Computed properties of Sr2MgAsPO8 (R3m)

Sr2MgAsPO8 was modelled from Sr2CaP2O8 (R-3m; itself a constructed crystal) by replacing 50% of the P by As in an ordered pattern, then replacing Ca by Mg.

How was it computed?
r2SCAN: meta-GGA DFT (VASP), gave the structure
HSE06: hybrid DFT (VASP), at the r2SCAN geometry
PBEsol: plane-wave DFT (GPAW), relaxed for itself

Computing times, on virtual CPUs of a shared Intel Xeon server
Method | k-points | One run
r2SCAN (VASP) | 6×6×6 | not given
PBEsol (GPAW) | 6×6×6 | 4.8 min on 4 CPUs
mBJ (VASP) | 6×6×6 | not given
HSE06 (VASP) | 4×4×4 | not given
HSE06+BSE (VASP) | 5×5×5 | not given
One run is the wall time to compute the 13-atom cell from scratch, at fixed geometry with those k-points, plus any analysis of its bands, orbitals and charges, which differs between methods. The time of a method with +BSE in its name includes its semilocal bands and screening, but not the run whose gap it borrows.

A machine-learned potential finds that this structure, once disturbed, distorts and gains at least 103 meV per atom. The formation energy's elemental references include orthorhombic P. Optical values are for the mean permittivity over polarisations, from direct transitions, broadened by 0.1 eV or more, and lack excitons, local fields and phonons. They have a k-mesh of their own (8×8×8), which can leave them a few per cent off. For HSE06 they come from the transitions of r2SCAN, all moved by the difference between the direct gaps, which can jump by a few tenths of an eV where that gap changes its k-point or its bands. The onset of absorption is not the band gap. In tests on known crystals, it was typically 23% too low in PBEsol and 8% too low in r2SCAN, but 9% too high with the hybrid HSE06.

What does the calculation predict?
Property | Method and value
Band gap (eV) | r2SCAN gives 4.52, HSE06 gives 5.55, PBEsol gives 3.76
Formation energy (eV/atom) | r2SCAN gives −2.636, PBEsol gives −2.407
Volume per atom (Å³) | r2SCAN gives 12.60, PBEsol gives 12.56
Onset of strong absorption (10 per μm), in eV | r2SCAN gives 6.10, HSE06 gives 6.96, PBEsol gives 5.25

In r2SCAN the gap is indirect; the valence edge is mainly O p. Excitons were added by the Bethe-Salpeter equation (HSE06+BSE, in VASP), on r2SCAN bands moved rigidly to the gap of HSE06. The equation's k-mesh and limited bands can put its refractive index 5% off, or 10% near the absorption edge. HSE06's gap is often 1 to 3 eV too narrow in a wide-gap crystal, and about 1 eV in a thin film, which puts the excitons too low by as much, and an index up to 15% too high. In HSE06+BSE, the mean refractive index at 589 nm is 1.81.

What is known of its stability?
At 0 K, the machine-learned potential MACE-MPA-0 finds it unstable, with imaginary vibration at the zone centre (down to 88i cm⁻¹).

Where are the atoms?
data_Sr2MgAsPO8
_symmetry_space_group_name_H-M 'R3m'
_symmetry_Int_Tables_number 160
_cell_length_a 5.43
_cell_length_b 5.43
_cell_length_c 19.246
_cell_angle_alpha 90
_cell_angle_beta 90
_cell_angle_gamma 120
loop_
_atom_site_label
_atom_site_fract_x
_atom_site_fract_y
_atom_site_fract_z
O1 0 0 0.686
O2 0 0 0.3203
O3 0.1768 0.3537 0.0924
O4 0.5052 0.0104 0.2403
As1 0 0 0.601
P1 0 0 0.3988
Mg1 0 0 0.9962
Sr1 0 0 0.8005
Sr2 0 0 0.1993